Relaxed surfaces of VCoAs (Pnma)

Miller indices refer to the conventional cell with roughly a = 6.0 Å, b = 3.7 Å, c = 6.9 Å. A slab's termination, or an adsorbate's site, needn't be the most stable one. Unless it was free, the lattice is the bulk crystal's, which may come from another functional.

A (212) slab (24 As, 24 Co and 24 V atoms), relaxed in r2SCAN:
72
Lattice="9.1392 0 0 3.9807 8.7287 0 0 0 26.0923" pbc="T T F"
As 12.068 7.649 7.086
V 0.437 0.931 7.673
Co 6.954 0.741 8.029
As 5.765 5.106 8.022
As 2.26 2.957 8.063
V 3.225 5.318 8.12
Co 5.051 7.367 8.112
Co 2.747 0.668 8.412
V 4.752 2.822 8.631
Co 10.27 7.026 8.62
As 4.924 0.176 8.896
As 8.084 2.392 9.092
V 7.465 6.72 9.107
V 9.635 4.445 9.335
V 12.287 8.386 9.781
Co 6.802 4.1 9.864
Co 1.094 1.85 9.951
As 5.655 8.297 10.118
Co 2.856 3.712 10.321
As 11.428 5.991 10.299
Co 6.312 1.502 10.392
V 4.797 5.78 10.403
V 3.571 1.15 10.95
As 4.99 3.289 11.101
V 9.552 7.598 11.127
As 8.146 5.442 11.173
V 8.298 2.86 11.724
Co 6.808 7.23 11.784
As 1.673 2.709 12.034
Co 10.24 4.953 11.957
As 7.447 0.468 12.094
Co 12.007 6.952 12.282
V 0.809 0.314 12.376
Co 6.307 4.701 12.379
V 3.541 4.356 12.918
As 4.98 6.49 13.016
As 8.14 8.614 13.076
V 5.598 2.02 13.174
Co 2.832 1.675 13.713
V 8.329 6.063 13.716
Co 10.252 8.153 13.809
As 10.831 5.908 13.998
Co 8.037 1.423 14.135
As 7.466 3.667 14.058
Co 6.311 7.874 14.308
V 9.98 3.516 14.368
As 0.993 0.934 14.919
As 4.149 3.087 14.991
V 3.567 7.507 14.965
V 5.568 5.226 15.142
V 4.341 0.596 15.689
Co 2.827 4.874 15.7
As 6.85 0.385 15.793
Co 6.283 2.664 15.771
As 7.464 6.808 15.974
Co 8.045 4.527 16.141
Co 2.336 2.276 16.228
V 9.972 6.719 16.311
V 8.642 1.931 16.757
As 10.194 3.984 17
V 5.654 8.385 16.985
As 4.215 6.2 17.196
V 4.387 3.555 17.462
Co 11.988 8.078 17.472
Co 6.392 5.708 17.68
V 5.914 1.058 17.972
As 6.879 3.419 18.029
Co 8.068 7.738 17.98
As 3.374 1.27 18.07
Co 11.324 5.635 18.063
V 8.701 5.445 18.419
As 10.19 7.456 19.006

A (021) slab (24 As, 24 Co and 24 V atoms, net moment 1.1 μB), relaxed in r2SCAN:
72
Lattice="6.0316 0 0 0 14.2299 0 0 0 25.1428" pbc="T T F"
As 4.565 12.407 7.33
Co 0.863 12.146 7.414
As 5.099 3.957 7.491
As 1.599 0.125 7.736
Co 3.906 0.296 8.081
V 2.937 5.181 8.104
As 4.568 8.587 8.124
Co 2.316 8.127 8.34
V 5.406 6.243 8.495
V 0.131 1.941 8.57
As 1.52 10.291 8.646
Co 5.212 10.728 8.831
Co 0.938 4.37 9.008
V 3.387 2.951 9.114
V 2.851 12.396 9.231
V 5.935 13.282 9.469
As 1.523 6.538 9.734
Co 3.879 6.878 9.84
Co 2.162 0.652 10.011
V 0.092 8.581 10.134
As 4.5 0.981 10.185
V 3.202 9.474 10.382
As 1.392 2.747 10.628
Co 5.154 3.174 10.732
Co 0.855 11.066 10.818
As 4.597 11.49 10.932
V 2.994 4.745 10.985
V 5.783 5.624 11.311
As 1.584 13.162 11.435
Co 3.854 13.555 11.592
Co 2.141 7.273 11.811
As 4.427 7.707 11.935
V 0.163 0.938 12.074
V 3.164 1.873 12.251
As 1.431 9.38 12.289
Co 5.166 9.803 12.406
Co 0.858 3.452 12.744
As 4.602 3.866 12.857
V 2.873 11.377 12.905
V 5.866 12.291 13.093
As 1.589 5.544 13.2
Co 3.88 5.964 13.327
Co 2.176 13.919 13.577
As 4.448 0.087 13.73
V 0.217 7.634 13.8
V 3.041 8.5 14.149
As 1.442 1.772 14.208
Co 5.172 2.184 14.347
Co 0.877 10.051 14.431
As 4.63 10.5 14.53
V 2.847 3.796 14.773
V 5.933 4.696 15.016
As 1.524 12.263 14.977
Co 3.877 12.615 15.171
Co 2.148 6.363 15.279
As 4.505 6.723 15.405
V 0.113 0.028 15.75
V 3.152 0.884 15.921
V 2.624 10.243 16.027
Co 5.095 8.856 16.118
Co 0.834 2.547 16.288
As 4.527 2.992 16.525
V 0.658 7.002 16.633
V 5.874 11.307 16.584
Co 3.758 5.154 16.834
As 1.512 4.656 17.007
Co 2.102 13.026 17.03
V 3.083 8.008 17.066
As 4.429 13.107 17.449
Co 5.193 1.07 17.539
As 0.915 9.274 17.649
As 1.481 0.909 17.832
